Relaxed structures from a DFT study of these cases:
- an O vacancy with added Se near the interface of amorphous SiO2 on amorphous InGaZnO4 (model 2)
- an O vacancy near the interface of amorphous SiO2 on amorphous InGaZnO4 (model 2)

They can include metastable forms and reference structures, such as a clean host or a free molecule. Learned potentials proposed many of the starting structures, and made any amorphous part.

A periodic cell (Ga20In20O149SeSi35Zn20, charge +2, net moment 2 μB), relaxed in r2SCAN:
245
Lattice="11 0 0 0 11 0 0 0 26.7144" pbc="T T T"
In 8.374 5.772 0.066
In 0.011 9.035 0.078
Zn 8.995 1.199 0.213
O 6.964 1.467 0.179
O 3.527 9.053 0.177
O 7.211 3.964 0.549
Zn 10.714 3.526 0.585
O 6.71 6.913 0.756
Zn 5.854 0.164 0.924
O 6.766 9.484 0.908
O 9.713 10.587 1.037
Ga 2.539 10.523 1.1
Zn 2.663 7.561 1.236
O 9.737 7.854 1.313
Zn 2.319 2.551 1.684
O 3.934 6.21 1.677
O 4.212 0.07 1.797
O 9.538 2.415 1.791
O 1.429 9.193 1.818
O 0.998 4.084 1.998
O 9.069 5.343 2.068
O 1.593 0.85 2.169
Zn 10.7 6.551 2.319
In 8.431 9.191 2.264
Zn 10.551 0.723 2.461
In 7.874 3.436 2.558
In 5.693 6.637 2.569
O 1.472 6.84 2.929
O 3.43 3.282 3.018
In 2.795 5.231 3.16
O 6.575 2.018 3.366
O 7.435 7.63 3.448
Ga 4.569 10.243 3.441
O 9.003 10.809 3.487
O 6.735 5.061 3.62
Ga 1.62 8.59 3.624
O 3.535 8.74 3.689
O 6.386 10.187 3.744
In 0.036 3.58 3.759
Ga 8.477 5.983 3.8
Zn 4.777 2.377 3.984
O 0.108 1.594 4.212
Zn 1.906 0.829 4.274
O 9.121 4.054 4.356
O 4.407 6.226 4.412
O 10.044 6.747 4.387
O 3.86 0.593 4.483
Ga 7.265 0.694 4.456
O 0.891 10.002 4.622
O 1.509 4.631 5.045
Zn 6.875 8.654 5.107
Zn 10.034 10.982 5.17
Ga 5.713 5.125 5.293
Ga 3.711 7.692 5.438
O 1.791 7.773 5.524
O 8.614 1.284 5.607
O 4.567 3.607 5.596
O 5.025 8.996 5.944
In 0.248 6.328 6.043
O 8.387 9.545 5.986
Ga 2.741 3.589 6.071
O 6.625 6.736 6.101
O 6.16 0.95 6.207
O 2.31 1.773 6.208
In 8.979 3.226 6.331
O 7.026 4.229 6.373
In 4.288 0.036 6.493
Ga 1.094 9.454 6.456
O 10.957 10.943 6.92
O 9.53 5.305 7.016
O 3.939 6.675 7.049
Zn 6.071 2.716 7.198
Zn 7.822 0.419 7.285
O 10.847 2.994 7.27
Ga 7.728 5.802 7.271
O 2.678 9.866 7.265
Ga 0.857 1.476 7.373
O 10.879 8.301 7.434
Zn 5.545 7.715 7.477
Ga 9.08 8.854 7.508
O 2.769 4.077 7.833
O 7.996 2.282 8.073
O 1.039 6.082 8.149
Ga 2.927 5.889 8.337
O 8.269 7.407 8.303
Zn 10.883 4.511 8.452
O 4.393 0.605 8.555
O 8.366 10.14 8.699
Zn 3.298 2.499 8.846
O 1.614 1.466 9.048
O 5.377 3.076 8.953
O 7.063 5.361 9.016
O 5.426 8.761 8.999
Ga 0.62 7.762 9.215
In 3.535 9.681 9.162
O 2.52 7.751 9.602
Ga 8.565 2.691 9.757
Ga 8.627 6.201 9.771
O 9.44 4.402 9.924
Ga 5.572 4.662 9.864
O 4.014 5.676 9.863
O 0.378 9.478 10.047
Zn 9.825 10.634 9.953
O 9.953 1.549 10.108
In 7.052 9.039 10.198
O 10.366 6.886 10.299
In 5.27 1.325 10.354
Ga 0.677 2.034 10.516
O 3.69 2.629 10.805
O 1.076 3.836 10.857
O 7.31 2.084 11.032
O 3.435 10.555 11.042
O 7.851 7.225 11.117
Ga 3.55 7.068 11.167
O 6.057 10.613 11.3
Zn 10.717 5.075 11.448
O 8.726 9.814 11.442
Ga 2.779 3.914 11.673
O 5.88 4.775 11.71
In 1.504 10.068 11.704
O 5.176 7.863 11.801
O 0.929 1.056 12.017
O 2.885 5.687 12.32
In 9.607 8.046 12.253
O 2.642 8.29 12.384
In 7.6 0.343 12.494
Zn 6.773 3.316 12.517
In 6.573 6.564 12.695
In 4.387 9.659 12.714
O 10.728 6.333 12.897
Se 8.623 4.769 13.302
Zn 1.469 7.014 13.347
O 0.257 9.055 13.296
O 2.874 3.301 13.407
O 6.277 1.838 13.56
O 8.08 7.793 13.764
O 2.297 10.64 13.836
In 1.418 1.779 13.914
O 8.735 0.282 14.107
O 10.677 2.882 14.059
O 5.615 10.469 14.139
In 3.537 4.991 14.338
O 5.331 6.206 14.419
Si 1.066 9.826 14.515
Si 5.672 0.949 14.805
Si 9.73 3.632 15.05
O 2.246 6.422 15.147
O 0.098 10.951 15.15
O 4.221 1.465 15.293
Si 8.226 7.933 15.383
Si 9.488 10.729 15.379
O 4.093 8.208 15.625
O 8.454 2.878 15.686
Si 5.365 7.207 15.743
O 1.494 8.814 15.674
O 9.204 9.166 15.688
O 1.813 2.446 15.781
O 6.687 8.086 15.89
O 6.608 1.072 16.124
Si 2.598 7.726 16.084
O 4.039 3.927 16.216
O 10.333 4.625 16.174
O 8.817 6.665 16.169
Si 3.305 2.373 16.259
O 9.129 0.542 16.721
Si 7.993 1.677 16.691
O 5.146 6.199 16.98
Si 9.542 5.641 17.184
Si 4.75 4.728 17.499
O 2.592 7.555 17.666
O 3.287 1.93 17.794
O 6.031 3.916 17.956
O 8.455 4.854 18.07
O 7.914 2.243 18.193
O 10.528 6.392 18.207
O 0.802 0.807 18.459
Si 7.478 3.721 18.661
O 3.682 4.836 18.672
Si 2.075 1.787 18.863
Si 2.625 7.962 19.239
O 1.451 3.217 19.281
O 9.88 9.807 19.309
O 3.033 9.499 19.497
Si 10.88 0.079 19.6
Si 10.887 6.636 19.78
O 1.183 7.587 19.836
O 3.704 7.071 20.021
O 2.897 1.111 20.088
Si 3.836 5.479 20.165
O 7.417 3.805 20.26
O 9.954 1.175 20.381
O 0.155 5.191 20.485
O 9.74 7.485 20.557
Si 2.565 10.614 20.59
Si 1.29 4.04 20.669
O 5.308 5.255 20.707
Si 9.31 9.043 20.67
O 0.968 10.507 20.668
O 7.713 9.094 21.01
O 2.683 4.787 21.052
Si 6.505 4.471 21.421
Si 9.395 0.652 21.821
O 0.997 2.93 21.81
O 7.772 0.594 21.926
O 9.825 10.043 21.899
O 3.168 10.449 22.051
Si 7.239 10.067 22.248
O 5.831 3.306 22.303
O 7.339 5.536 22.269
O 5.648 9.926 22.343
O 10.032 1.591 22.968
Si 4.394 10.634 23.057
Si 0.467 2.314 23.193
O 4.834 1.142 23.408
O 9.609 5.008 23.412
O 8.847 7.443 23.414
Si 8.263 5.923 23.527
Si 5.266 2.665 23.643
O 7.818 9.772 23.749
O 1.378 1.245 24.036
O 3.913 3.398 24.217
O 0.486 3.514 24.267
O 0.917 6.051 24.29
Si 8.854 8.717 24.41
O 3.913 9.96 24.439
Si 10.77 4.924 24.503
O 6.422 2.843 24.783
O 3.191 7.379 24.823
O 7.533 5.666 24.92
O 10.274 9.272 24.895
Si 2.033 6.402 25.403
Si 3.995 8.673 25.391
O 5.569 8.3 25.461
Si 1.185 1.276 25.653
Si 3.428 3.553 25.742
O 8.16 8.204 25.818
O 2.714 4.987 25.948
O 10.223 4.938 26.057
O 10.76 1.83 26.2
O 2.347 2.38 26.282
O 1.516 10.82 26.277
Si 6.328 2.923 26.394
Si 6.726 8.249 26.548
O 1.279 7.175 26.614
O 4.722 3.196 26.707

A periodic cell (Ga20In20O149SeSi35Zn20, charge +2), relaxed in r2SCAN:
245
Lattice="11 0 0 0 11 0 0 0 26.7144" pbc="T T T"
O 4.761 3.184 0.007
In 8.382 5.793 0.042
In 0.017 9.035 0.035
Zn 9.029 1.173 0.231
O 7.001 1.461 0.174
O 3.562 9.03 0.199
O 7.251 3.963 0.529
Zn 10.743 3.536 0.602
O 6.67 6.891 0.72
Zn 5.9 0.151 0.93
O 6.831 9.481 0.877
O 9.763 10.55 0.945
Ga 2.566 10.51 1.113
Zn 2.679 7.557 1.266
O 9.768 7.821 1.274
Zn 2.382 2.55 1.726
O 3.961 6.215 1.707
O 4.249 0.067 1.782
O 9.581 2.428 1.809
O 1.461 9.18 1.833
O 1.05 4.094 2.002
O 9.085 5.355 2.053
O 1.64 0.847 2.159
In 8.529 9.228 2.216
Zn 10.749 6.562 2.297
Zn 10.604 0.717 2.403
In 7.916 3.475 2.547
In 5.721 6.674 2.582
O 1.501 6.838 2.981
O 3.476 3.284 3.076
In 2.838 5.234 3.187
O 6.635 2.032 3.331
O 7.473 7.664 3.41
Ga 4.596 10.268 3.44
O 8.998 10.82 3.478
O 6.771 5.093 3.631
Ga 1.676 8.605 3.637
In 0.071 3.579 3.749
O 3.589 8.748 3.703
O 6.399 10.206 3.737
Ga 8.514 6.031 3.775
Zn 4.863 2.381 4.023
Zn 1.963 0.848 4.226
Ga 7.443 0.67 4.295
O 0.191 1.631 4.271
O 9.174 4.111 4.355
O 4.443 6.251 4.448
O 10.072 6.807 4.378
O 3.899 0.617 4.479
O 0.964 10.022 4.633
Zn 10.117 0.083 5.122
O 1.555 4.652 5.073
Zn 6.906 8.697 5.068
Ga 5.767 5.161 5.303
Ga 3.774 7.718 5.472
O 8.632 1.344 5.575
O 4.634 3.641 5.617
O 1.864 7.799 5.563
In 0.311 6.362 5.993
O 5.06 9.035 5.977
O 8.366 9.596 5.994
Ga 2.811 3.61 6.07
O 6.679 6.799 6.095
O 2.414 1.795 6.232
O 6.153 1.025 6.265
In 9.013 3.263 6.303
O 7.067 4.287 6.41
In 4.321 0.101 6.506
Ga 1.155 9.507 6.459
O 0.002 10.972 6.947
O 9.589 5.381 7.024
O 4.04 6.707 7.119
Zn 7.83 0.438 7.191
Zn 6.119 2.75 7.248
Ga 0.912 1.522 7.314
O 10.892 3.043 7.264
Ga 7.778 5.866 7.252
O 2.735 9.915 7.296
O 10.935 8.329 7.417
Ga 9.143 8.898 7.447
Zn 5.625 7.806 7.496
O 2.865 4.071 7.852
O 8.038 2.337 8.035
O 1.147 6.13 8.167
O 8.299 7.497 8.306
Zn 10.941 4.587 8.398
Ga 3.02 5.864 8.352
O 4.487 0.639 8.649
O 8.482 10.221 8.65
Zn 3.424 2.469 8.839
O 1.707 1.492 8.982
O 7.103 5.453 9.019
O 5.468 3.072 9.067
O 5.502 8.805 9.071
Ga 0.727 7.806 9.17
In 3.601 9.756 9.185
O 2.648 7.79 9.637
Ga 8.651 2.769 9.669
Ga 8.697 6.283 9.738
Zn 10.083 10.669 9.711
O 10.038 1.595 9.945
O 9.504 4.495 9.903
Ga 5.678 4.689 9.881
O 0.653 9.567 9.942
O 4.003 5.559 9.989
In 7.239 9.141 10.102
O 10.429 6.994 10.249
Ga 0.744 2.138 10.366
In 5.292 1.331 10.543
O 1.165 3.915 10.804
O 3.655 2.615 10.879
O 7.459 2.198 11.03
O 7.911 7.289 11.112
O 3.591 10.666 11.117
Ga 3.58 7.186 11.182
O 9.027 9.817 11.298
Zn 10.826 5.181 11.389
O 6.338 10.657 11.401
Ga 2.913 4.134 11.5
O 6.088 4.792 11.733
In 1.606 10.107 11.728
O 5.223 7.888 11.801
O 0.883 1.081 11.852
In 9.671 8.021 12.249
In 8.125 0.452 12.302
O 2.933 5.833 12.323
O 2.755 8.452 12.453
Zn 6.796 3.291 12.623
In 6.582 6.587 12.618
In 4.656 9.726 12.666
Se 9.29 2.909 12.826
O 10.823 6.37 12.845
O 5.729 1.899 13.254
Zn 1.452 7.21 13.318
O 0.298 9.107 13.331
O 2.824 3.527 13.36
In 1.663 1.902 13.528
O 8.194 7.26 13.763
O 2.041 10.923 13.942
O 10.729 3.05 14.056
O 8.361 10.464 14.051
In 3.49 5.194 14.305
O 5.372 6.154 14.419
O 5.266 10.583 14.383
Si 0.913 9.966 14.601
Si 5.437 1.151 14.66
O 2.216 6.609 15.125
O 3.962 1.692 15.271
O 10.718 10.819 15.277
Si 8.344 7.43 15.374
Si 9.184 10.226 15.389
O 6.652 1.58 15.691
O 1.371 2.49 15.72
Si 10.709 2.99 15.713
O 4.214 8.198 15.674
O 9.355 8.637 15.688
O 1.638 9.055 15.709
Si 5.413 7.116 15.774
O 6.853 7.779 15.935
O 9.337 2.212 16.044
O 8.902 6.096 16.065
Si 2.657 7.873 16.078
Si 2.98 2.507 16.236
O 3.644 4.046 16.272
Si 7.987 1.424 16.618
O 10.721 4.335 16.579
O 8.454 10.89 16.672
O 5.061 6.123 16.993
Si 9.599 5.308 17.289
Si 4.619 4.674 17.512
O 2.594 7.607 17.65
O 2.919 1.944 17.7
O 5.912 3.779 17.759
O 8.457 4.461 18.024
O 7.693 1.972 18.101
O 10.319 6.284 18.332
O 0.575 0.878 18.511
Si 7.305 3.472 18.561
O 3.685 4.749 18.787
Si 1.87 1.812 18.926
Si 2.56 7.953 19.234
O 1.329 3.267 19.347
O 9.768 9.817 19.372
O 2.959 9.488 19.526
Si 10.741 0.09 19.69
O 1.096 7.568 19.764
Si 10.798 6.624 19.853
O 2.805 1.112 20.032
O 3.616 7.044 20.029
O 7.155 3.628 20.141
Si 3.796 5.467 20.253
O 9.836 1.185 20.485
O 0.103 5.218 20.611
O 9.689 7.503 20.631
Si 2.498 10.623 20.596
Si 9.228 9.047 20.744
O 0.899 10.529 20.68
Si 1.223 4.055 20.772
O 5.262 5.294 20.831
O 2.634 4.775 21.128
O 7.638 9.102 21.075
Si 6.439 4.363 21.404
Si 9.32 0.647 21.942
O 0.941 2.891 21.851
O 9.775 10.044 21.956
O 3.134 10.511 22.038
O 7.701 0.58 22.056
O 7.443 5.314 22.194
O 5.75 3.216 22.289
Si 7.174 10.041 22.346
O 5.586 9.893 22.416
O 9.996 1.58 23.066
Si 4.324 10.617 23.103
Si 0.446 2.293 23.265
O 8.737 7.38 23.339
O 9.688 5.007 23.403
O 4.786 1.104 23.499
Si 8.277 5.821 23.487
Si 5.241 2.629 23.68
O 7.803 9.712 23.809
O 1.379 1.219 24.062
O 3.91 3.399 24.243
O 0.522 3.508 24.309
O 0.979 6.032 24.307
Si 8.852 8.61 24.391
O 3.791 9.899 24.431
Si 10.814 4.928 24.529
O 6.426 2.819 24.776
O 10.304 9.093 24.819
O 7.552 5.553 24.875
O 3.262 7.31 24.868
Si 2.073 6.372 25.446
O 5.601 8.372 25.43
Si 4.006 8.648 25.412
Si 1.216 1.257 25.691
Si 3.451 3.531 25.781
O 8.17 8.081 25.802
O 2.723 4.952 26.008
O 10.244 4.951 26.067
O 10.802 1.836 26.223
O 2.394 2.341 26.304
O 1.54 10.788 26.28
Si 6.365 2.913 26.394
Si 6.738 8.24 26.538
O 1.312 7.164 26.633

A periodic cell (Ga20In20O149SeSi35Zn20, charge +2, net moment 2 μB), relaxed in r2SCAN:
245
Lattice="11 0 0 0 11 0 0 0 26.7144" pbc="T T T"
O 4.761 3.18 0.026
In 8.455 5.848 0.117
In 0.035 9.03 0.051
O 3.522 9.056 0.117
Zn 9.045 1.197 0.226
O 7.029 1.51 0.227
Zn 10.764 3.528 0.587
O 7.236 4.022 0.61
O 6.703 6.943 0.739
Zn 5.902 0.2 0.928
O 6.798 9.512 0.901
O 9.757 10.57 1.024
Ga 2.567 10.506 1.081
Zn 2.696 7.56 1.219
O 9.746 7.82 1.268
Zn 2.371 2.53 1.688
O 3.97 6.219 1.686
O 4.25 0.044 1.77
O 9.6 2.425 1.812
O 1.466 9.172 1.813
O 1.065 4.071 1.987
O 9.136 5.35 2.095
O 1.643 0.83 2.162
In 8.468 9.203 2.244
Zn 10.741 6.584 2.336
Zn 10.594 0.711 2.45
In 7.928 3.445 2.574
In 5.736 6.64 2.572
O 1.511 6.835 2.94
O 3.475 3.267 3.03
In 2.834 5.221 3.148
O 6.638 2.005 3.356
O 7.487 7.632 3.44
Ga 4.617 10.225 3.412
O 9.025 10.803 3.501
O 6.787 5.074 3.631
Ga 1.677 8.586 3.627
In 0.077 3.574 3.734
O 3.586 8.727 3.693
O 6.426 10.167 3.736
Ga 8.53 5.995 3.82
Zn 4.843 2.361 3.967
O 0.171 1.596 4.203
Zn 1.968 0.832 4.259
Ga 7.357 0.667 4.42
O 9.183 4.079 4.37
O 4.445 6.218 4.433
O 10.087 6.784 4.407
O 3.92 0.577 4.464
O 0.945 9.999 4.622
O 1.559 4.634 5.025
Zn 6.931 8.65 5.108
Zn 10.11 0.023 5.151
Ga 5.773 5.138 5.298
Ga 3.755 7.67 5.467
O 1.843 7.77 5.54
O 8.683 1.318 5.586
O 4.643 3.597 5.579
O 5.073 8.966 5.949
Ga 2.805 3.59 6.027
In 0.298 6.324 6.046
O 8.404 9.564 6.028
O 6.675 6.76 6.117
O 6.235 0.919 6.174
O 2.356 1.783 6.152
In 9.046 3.258 6.342
O 7.09 4.259 6.378
Ga 1.138 9.47 6.46
In 4.372 10.979 6.452
O 0.019 10.976 6.912
O 9.56 5.354 7.044
Zn 6.133 2.699 7.087
O 4.005 6.667 7.112
Zn 7.919 0.423 7.255
Ga 0.917 1.521 7.332
O 10.908 3.044 7.287
Ga 7.758 5.828 7.304
O 2.733 9.855 7.258
Zn 5.599 7.737 7.515
O 10.93 8.34 7.471
Ga 9.13 8.866 7.528
O 2.829 4.05 7.796
O 8.071 2.284 8.042
O 1.09 6.105 8.125
Ga 2.942 5.845 8.332
O 8.273 7.463 8.368
O 4.442 0.583 8.492
Zn 10.915 4.558 8.501
O 8.465 10.176 8.725
Zn 3.43 2.454 8.77
O 5.446 3.068 8.83
O 1.711 1.511 8.994
O 7.014 5.46 9.041
O 5.469 8.818 9.019
Ga 0.662 7.806 9.247
In 3.53 9.695 9.173
O 2.579 7.733 9.621
Ga 8.619 2.69 9.74
Ga 5.6 4.595 9.843
Ga 8.645 6.217 9.82
O 9.425 4.423 9.905
O 3.851 5.44 9.985
Zn 9.945 10.633 9.967
O 10.032 1.569 10.13
O 0.542 9.546 10.091
In 5.452 1.232 10.191
O 10.403 6.882 10.245
In 7.171 9.023 10.158
Ga 0.75 2.14 10.414
O 1.117 3.976 10.653
O 3.928 2.668 10.782
O 7.345 1.993 10.899
O 3.5 10.621 11.029
Ga 3.421 7.16 11.247
O 7.864 7.215 11.204
Ga 2.883 4.207 11.274
O 6.163 10.54 11.31
Zn 10.805 5.228 11.445
O 8.809 9.848 11.466
O 5.866 4.665 11.685
O 5.137 7.715 11.77
In 1.553 10.254 11.83
O 1.165 1.307 11.945
O 2.569 5.85 12.276
In 7.713 0.532 12.396
Zn 5.128 3.074 12.49
In 9.467 8.117 12.471
O 2.652 8.492 12.458
In 4.571 9.609 12.557
In 6.528 6.377 12.699
O 10.671 6.468 12.915
O 3.245 3.497 13.023
Se 8.804 4.515 13.207
O 6.055 1.705 13.369
Zn 1.308 7.352 13.392
O 0.176 9.191 13.396
In 1.781 2.072 13.806
O 7.961 7.501 13.92
O 1.937 10.975 14.003
O 8.314 10.953 14.205
O 10.884 2.623 14.332
In 3.18 5.18 14.298
O 5.104 6.201 14.349
O 5.289 10.375 14.268
Si 5.435 0.913 14.672
Si 0.794 10.06 14.682
O 3.962 1.593 15.005
Si 9.822 3.499 15.088
O 1.994 6.666 15.146
O 2.382 3.594 15.427
O 10.658 10.912 15.402
Si 9.086 10.556 15.542
Si 8.065 7.666 15.553
O 3.97 8.268 15.65
O 8.53 2.758 15.726
Si 5.115 7.134 15.724
O 8.953 8.966 15.847
O 1.429 9.086 15.781
O 6.307 1.254 15.98
O 6.526 7.793 16.044
O 10.433 4.58 16.128
Si 2.449 7.907 16.127
Si 3.458 2.638 16.16
O 8.697 6.429 16.366
O 4.748 3.502 16.586
Si 7.696 1.704 16.666
O 8.574 0.368 16.845
O 4.579 6.095 16.839
O 2.66 1.828 17.265
Si 9.694 5.509 17.253
Si 4.948 4.733 17.614
O 2.415 7.687 17.704
O 7.415 2.377 18.1
O 6.465 4.836 18.079
O 10.649 6.407 18.195
O 8.972 4.507 18.288
O 0.528 0.783 18.378
Si 1.835 1.741 18.638
Si 7.579 3.854 18.733
O 3.93 4.491 18.823
O 1.344 3.178 19.195
Si 2.599 7.901 19.295
O 9.839 9.725 19.34
Si 10.775 0.038 19.609
O 2.875 1.049 19.667
O 3.082 9.39 19.676
Si 10.896 6.587 19.808
O 3.708 6.888 19.857
O 1.2 7.515 19.991
Si 3.845 5.331 20.217
O 7.395 3.809 20.322
O 9.841 1.119 20.396
O 0.094 5.118 20.485
Si 2.577 10.692 20.499
Si 1.218 3.952 20.621
O 9.707 7.411 20.553
O 0.975 10.587 20.618
Si 9.275 8.966 20.699
O 2.604 4.697 21.017
O 5.222 5.22 20.994
O 7.681 9.023 21.041
Si 6.495 4.414 21.524
O 0.952 2.811 21.744
Si 9.349 0.587 21.854
O 9.815 9.984 21.907
O 3.225 10.865 21.948
O 7.729 0.531 21.954
O 5.909 3.154 22.346
O 5.587 9.895 22.311
Si 7.183 10.01 22.257
O 7.334 5.475 22.366
O 10.013 1.524 22.987
Si 4.375 10.666 23.041
Si 0.455 2.252 23.17
O 9.639 4.997 23.421
O 8.862 7.424 23.418
O 4.967 1.046 23.646
Si 8.295 5.901 23.576
Si 5.351 2.604 23.727
O 7.775 9.723 23.751
O 1.379 1.205 24.026
O 3.978 3.351 24.238
O 0.506 3.478 24.213
O 0.969 6.006 24.287
O 3.757 9.832 24.273
Si 8.856 8.706 24.404
Si 10.809 4.891 24.498
O 6.501 2.898 24.843
O 3.269 7.281 24.846
O 10.275 9.274 24.873
O 7.601 5.67 24.989
Si 3.991 8.652 25.336
Si 2.072 6.349 25.414
O 5.591 8.403 25.428
Si 1.205 1.256 25.645
Si 3.471 3.511 25.757
O 8.172 8.213 25.821
O 2.73 4.928 25.971
O 10.27 4.918 26.054
O 10.794 1.834 26.2
O 2.394 2.328 26.274
O 1.516 10.797 26.272
Si 6.383 2.966 26.451
Si 6.729 8.282 26.535
O 1.313 7.155 26.603

A periodic cell (Ga20In20O149SeSi35Zn20, charge +2), relaxed in r2SCAN:
245
Lattice="11 0 0 0 11 0 0 0 26.7144" pbc="T T T"
O 4.791 3.181 0.021
In 0.04 9.033 0.009
In 8.492 5.885 0.118
O 3.539 9.059 0.098
Zn 9.077 1.173 0.223
O 7.061 1.518 0.213
Zn 10.789 3.529 0.583
O 7.264 4.037 0.598
O 6.706 6.948 0.717
Zn 5.933 0.21 0.919
O 6.819 9.518 0.889
O 9.787 10.538 0.958
Ga 2.58 10.512 1.06
Zn 2.721 7.571 1.214
O 9.76 7.777 1.22
O 4.269 0.047 1.738
Zn 2.41 2.539 1.701
O 3.994 6.239 1.706
O 9.634 2.433 1.819
O 1.487 9.17 1.796
O 1.094 4.087 1.986
O 1.667 0.837 2.131
O 9.151 5.348 2.098
In 8.527 9.219 2.199
Zn 10.771 6.58 2.313
Zn 10.625 0.699 2.403
In 7.955 3.461 2.561
In 5.769 6.658 2.571
O 3.505 3.286 3.049
O 1.526 6.838 2.957
In 2.858 5.233 3.158
O 6.662 2.013 3.319
O 7.514 7.647 3.428
Ga 4.615 10.24 3.386
O 8.996 10.786 3.495
Ga 1.694 8.599 3.609
In 0.087 3.561 3.713
O 6.812 5.092 3.654
O 3.596 8.737 3.696
O 6.406 10.171 3.738
Ga 8.557 6.014 3.815
Zn 4.885 2.373 3.972
Zn 1.986 0.823 4.196
O 0.223 1.615 4.245
Ga 7.43 0.651 4.324
O 3.92 0.6 4.427
O 9.209 4.103 4.375
O 10.106 6.814 4.404
O 4.481 6.242 4.458
O 0.981 10 4.614
O 1.58 4.636 5.045
Zn 10.145 0.083 5.098
Zn 6.934 8.677 5.081
Ga 5.814 5.176 5.323
Ga 3.766 7.69 5.468
O 8.671 1.348 5.556
O 4.682 3.624 5.595
O 1.859 7.774 5.56
Ga 2.841 3.6 6.031
In 0.324 6.327 6.018
O 5.07 8.985 5.963
O 8.359 9.568 6.068
O 6.203 0.958 6.165
O 2.443 1.784 6.204
O 6.726 6.801 6.178
In 9.038 3.256 6.323
In 4.353 0.021 6.418
O 7.112 4.309 6.436
Ga 1.148 9.467 6.45
O 0.019 10.953 6.91
O 9.589 5.367 7.047
Zn 6.125 2.724 7.054
O 4.014 6.68 7.138
Zn 7.889 0.414 7.167
Ga 0.943 1.491 7.284
O 10.901 2.997 7.291
O 2.741 9.877 7.256
Ga 7.804 5.864 7.367
Zn 5.603 7.771 7.505
O 10.946 8.329 7.49
Ga 9.164 8.897 7.522
O 2.852 4.057 7.814
O 8.06 2.269 8.035
O 1.095 6.101 8.154
Ga 2.953 5.85 8.345
Zn 10.923 4.546 8.42
O 4.479 0.593 8.496
O 8.386 7.503 8.482
Zn 3.446 2.432 8.736
O 8.463 10.222 8.699
O 5.476 3.134 8.828
O 1.756 1.425 8.953
O 7.06 5.55 9.124
O 5.472 8.793 9.051
In 3.551 9.706 9.151
Ga 0.649 7.772 9.265
O 2.564 7.737 9.633
Ga 8.652 2.692 9.691
O 9.433 4.427 9.885
Ga 5.645 4.646 9.856
Ga 8.697 6.282 9.943
Zn 9.966 10.667 9.877
O 3.864 5.445 10.045
In 5.559 1.296 10.102
O 10.06 1.585 10.118
In 7.213 9.074 10.092
O 0.496 9.521 10.078
Ga 0.805 2.071 10.347
O 10.512 6.796 10.414
O 1.217 3.888 10.538
O 3.982 2.635 10.79
O 7.394 2.057 10.916
O 3.426 10.574 11.023
Ga 2.92 4.187 11.229
Zn 10.876 5.049 11.26
Ga 3.3 7.171 11.279
O 7.895 7.334 11.318
O 6.141 10.569 11.276
O 8.8 9.972 11.407
O 5.967 4.691 11.712
O 5.02 7.713 11.799
In 1.496 10.226 11.8
O 1.16 1.297 11.929
O 2.354 5.85 12.264
In 7.687 0.555 12.373
Zn 5.164 3.09 12.434
O 2.566 8.482 12.508
In 4.534 9.639 12.519
In 6.451 6.466 12.676
In 9.191 8.502 12.809
O 3.289 3.553 12.991
O 6.067 1.705 13.327
Se 9.519 5.138 13.259
Zn 1.197 7.367 13.417
O 0.144 9.235 13.401
O 10.303 6.762 13.537
In 1.816 2.089 13.745
O 1.926 0.006 14.011
O 8.408 10.578 14.049
O 7.724 7.555 14.06
O 5.276 10.391 14.241
In 3.145 5.216 14.27
O 10.904 2.584 14.351
O 5.096 6.184 14.375
Si 5.408 0.935 14.621
Si 0.803 10.085 14.688
O 3.943 1.609 14.964
Si 9.969 3.564 15.134
O 1.951 6.67 15.151
O 2.381 3.607 15.382
O 10.628 10.856 15.432
O 8.529 2.914 15.549
Si 9.063 10.49 15.534
Si 7.972 7.626 15.689
O 3.965 8.235 15.683
Si 5.066 7.062 15.787
O 1.443 9.095 15.761
O 6.333 1.335 15.869
O 8.835 8.948 15.998
Si 3.42 2.63 16.142
Si 2.431 7.901 16.139
O 10.54 4.538 16.281
O 8.757 6.373 16.327
O 6.47 7.631 16.288
Si 7.712 1.842 16.523
O 4.72 3.425 16.645
O 8.56 0.49 16.683
O 4.415 5.992 16.815
O 2.573 1.817 17.204
Si 9.734 5.529 17.314
Si 4.903 4.689 17.634
O 2.365 7.713 17.717
O 7.455 2.474 17.97
O 6.444 4.889 17.998
O 10.665 6.464 18.228
O 0.494 0.797 18.378
O 8.954 4.59 18.356
Si 1.811 1.742 18.619
Si 7.543 3.917 18.697
O 3.982 4.423 18.904
O 1.355 3.186 19.191
Si 2.605 7.9 19.308
O 9.836 9.737 19.345
Si 10.771 0.049 19.626
O 2.88 1.037 19.607
O 3.102 9.382 19.693
O 3.725 6.864 19.799
Si 10.911 6.605 19.851
O 1.229 7.509 20.044
O 7.276 3.793 20.261
Si 3.849 5.329 20.256
O 9.844 1.134 20.409
O 0.084 5.115 20.481
Si 2.593 10.704 20.486
Si 1.213 3.952 20.625
O 9.721 7.432 20.579
O 0.991 10.596 20.606
Si 9.278 8.984 20.714
O 2.582 4.722 21.03
O 7.685 9.045 21.039
O 5.196 5.26 21.085
Si 6.465 4.39 21.534
O 0.954 2.802 21.734
Si 9.351 0.605 21.87
O 9.829 10.005 21.907
O 3.252 10.915 21.923
O 7.732 0.546 21.957
O 5.887 3.114 22.329
O 5.592 9.905 22.306
Si 7.187 10.024 22.265
O 7.38 5.394 22.356
O 10.018 1.541 22.998
Si 4.377 10.67 23.04
Si 0.468 2.259 23.176
O 9.687 5.026 23.412
O 8.805 7.423 23.371
Si 8.312 5.882 23.57
O 4.973 1.031 23.68
Si 5.357 2.592 23.737
O 7.799 9.74 23.747
O 1.396 1.21 24.017
O 3.99 3.351 24.237
O 0.534 3.491 24.204
O 3.738 9.806 24.235
O 1.012 6.008 24.282
Si 8.867 8.688 24.379
Si 10.843 4.905 24.501
O 6.519 2.905 24.83
O 3.312 7.263 24.844
O 10.313 9.196 24.809
O 7.637 5.65 24.987
Si 4.007 8.651 25.321
Si 2.107 6.347 25.418
O 5.612 8.436 25.404
Si 1.229 1.26 25.641
Si 3.495 3.509 25.762
O 8.181 8.209 25.8
O 2.757 4.925 25.98
O 10.302 4.928 26.052
O 10.82 1.845 26.189
O 1.539 10.794 26.244
O 2.422 2.325 26.269
Si 6.416 2.975 26.443
Si 6.742 8.294 26.521
O 1.346 7.154 26.599
